Relaxed point defects in Y3Sb2Pd13 (P4/mmm)

Each is one defect in a periodic cell, named by the atoms that it adds and removes. Nearby atoms may have rearranged, and its site needn't be the most stable one. Unless it was free, the lattice is the bulk crystal's, which may come from another functional.

One interstitial H atom (HPd26Sb4Y6), relaxed in r2SCAN with the lattice free:
37
Lattice="4.1342 -4.1342 0 -8.2687 -0.0002 -0.0001 20.6714 0.0003 -18.8424" pbc="T T T"
Pd 12.395 -2.095 -16.836
Pd 16.527 -2.095 -16.838
Pd 10.327 -0.027 -16.836
Pd 14.461 -0.029 -16.838
Sb 14.463 -2.093 -15.176
Sb 18.595 -2.096 -15.183
Pd 12.393 -2.093 -13.524
Pd 16.531 -2.093 -13.523
Pd 10.329 -0.029 -13.524
Pd 14.464 -0.025 -13.523
Pd 10.335 -2.088 -11.5
Pd 14.467 -2.089 -11.494
Y 8.269 -0.019 -11.489
Y 12.393 -0.03 -11.488
H 10.095 -2.327 -9.602
Pd 8.244 -2.085 -9.446
Pd 12.42 -2.088 -9.449
Pd 6.203 -0.044 -9.446
Pd 10.334 -0.002 -9.449
Pd 2.063 -2.091 -7.395
Pd 6.199 -2.089 -7.412
Y 0.001 -0.018 -7.41
Y 4.124 -0.03 -7.411
Pd -0.008 -2.093 -5.378
Pd 4.127 -2.093 -5.376
Pd -2.074 -0.027 -5.378
Pd 2.061 -0.027 -5.376
Sb -2.074 -2.094 -3.723
Sb 2.058 -2.096 -3.72
Pd -0.009 -2.095 -2.063
Pd 4.127 -2.095 -2.064
Pd -2.076 -0.028 -2.063
Pd 2.059 -0.027 -2.064
Pd -2.076 -2.095 -0.028
Pd 2.059 -2.095 -0.03
Y -4.143 -0.028 -0.03
Y -0.009 -0.028 -0.03
